Relaxed structures: Cmcm La3TaO7(110) on F-43m BeTe(111)B

2 cells of La3TaO7(110) on 8 of BeTe(111)B, with [001] along [10-1]; the film is strained by +3.0% and +2.6% in the plane and −2.2% along its normal. The learned potential PET-MAD placed the film on the substrate, for up to three pairs of terminations. DFT then relaxed up to 6 Å on each side of the interface, with the rest of the substrate held and the rest of the film rigid, and the same atoms of each slab alone.

The strained slab of Cmcm La3TaO7(110) alone (36 La, 84 O and 12 Ta atoms), relaxed in r2SCAN+rVV10:
132
Lattice="7.983 0 0 0 13.827 0 0 0 33.6" pbc="T T F"
O 0.09 1.73 6.489
O 0.093 8.641 6.487
La 7.402 6.75 7.442
La 7.4 13.665 7.443
La 1.281 2.785 7.884
La 1.276 9.701 7.885
O 0.049 4.629 8.181
O 0.043 11.542 8.182
O 1.104 0.621 8.837
O 1.103 7.535 8.839
O 5.888 0.193 9.033
O 5.895 7.104 9.036
O 1.298 2.872 10.354
O 1.299 9.786 10.355
O 3.503 1.27 10.473
La 7.42 4.81 10.539
O 3.505 8.183 10.473
La 7.418 11.725 10.54
O 5.763 2.825 10.602
O 5.764 9.739 10.603
Ta 1.479 0.86 10.787
Ta 5.385 0.918 10.769
La 3.55 4.085 10.824
Ta 1.48 7.774 10.788
Ta 5.386 7.83 10.77
La 3.551 10.996 10.824
O 1.765 5.836 11.066
O 1.765 12.749 11.066
O 7.537 0.658 11.166
O 5.228 5.759 11.242
O 7.539 7.573 11.17
O 5.228 12.672 11.242
O 5.281 1.061 12.735
O 1.732 1.172 12.7
O 5.282 7.974 12.735
O 1.734 8.085 12.701
O 7.54 4.462 12.797
O 7.54 11.376 12.799
O 3.462 4.17 12.992
O 3.462 11.084 12.992
La 7.477 2.102 13.322
La 7.477 9.016 13.322
La 1.494 5.568 13.752
La 5.487 5.562 13.756
La 1.494 12.482 13.752
La 5.487 12.476 13.756
La 3.49 2.118 14.185
La 3.49 9.032 14.185
O 7.485 6.905 14.38
O 7.485 13.818 14.38
O 3.5 6.707 14.665
O 3.5 13.62 14.665
O 1.254 3.065 14.869
O 5.708 3.056 14.868
O 1.254 9.979 14.869
O 5.708 9.969 14.868
O 1.282 5.372 16.442
O 5.726 5.366 16.436
O 1.282 12.286 16.442
O 5.726 12.279 16.436
O 3.49 3.631 16.456
O 3.49 10.545 16.456
La 7.482 0.381 16.665
La 7.482 7.294 16.665
Ta 1.495 3.406 16.805
Ta 5.487 3.405 16.805
Ta 1.495 10.32 16.805
Ta 5.487 10.318 16.805
La 3.494 6.432 16.946
La 3.494 13.345 16.946
O 7.48 3.165 17.149
O 7.48 10.078 17.149
O 1.712 1.44 17.163
O 5.247 1.446 17.169
O 1.712 8.354 17.163
O 5.247 8.359 17.169
O 1.729 3.746 18.741
O 5.26 3.764 18.739
O 1.729 10.659 18.741
O 5.26 10.678 18.739
O 7.478 0.105 18.947
O 7.478 7.019 18.947
O 3.489 6.822 19.23
O 3.489 13.735 19.23
La 7.477 4.696 19.428
La 7.477 11.61 19.428
La 1.494 1.249 19.858
La 5.487 1.243 19.862
La 1.494 8.163 19.858
La 5.487 8.156 19.862
La 3.49 4.712 20.291
La 3.49 11.626 20.291
O 7.485 2.586 20.487
O 7.485 9.499 20.487
O 3.558 2.35 20.825
O 3.558 9.263 20.825
O 5.732 5.623 20.909
O 1.296 5.748 20.871
O 5.732 12.537 20.909
O 1.296 12.662 20.871
O 1.228 1.062 22.364
O 3.555 6.14 22.427
O 1.228 7.976 22.364
O 3.555 13.053 22.427
O 5.784 0.975 22.516
O 5.784 7.889 22.516
La 7.539 2.748 22.709
La 7.539 9.662 22.709
Ta 1.397 5.883 22.834
Ta 5.472 5.945 22.824
Ta 1.397 12.797 22.834
Ta 5.472 12.858 22.824
O 1.779 3.981 22.99
O 1.779 10.894 22.99
La 3.423 2.016 23.076
O 7.505 5.497 23.114
La 3.423 8.929 23.076
O 7.505 12.41 23.114
O 5.31 3.924 23.237
O 5.31 10.837 23.237
O 1.906 6.606 24.563
O 1.906 13.519 24.563
O 5.111 6.188 24.751
O 5.111 13.102 24.751
O 4.054 2.173 25.429
O 4.054 9.086 25.429
La 5.286 4.006 25.743
La 5.286 10.919 25.743
La 3.41 0.04 26.145
La 3.41 6.954 26.145
O 4.081 5.086 27.082
O 4.081 11.999 27.082
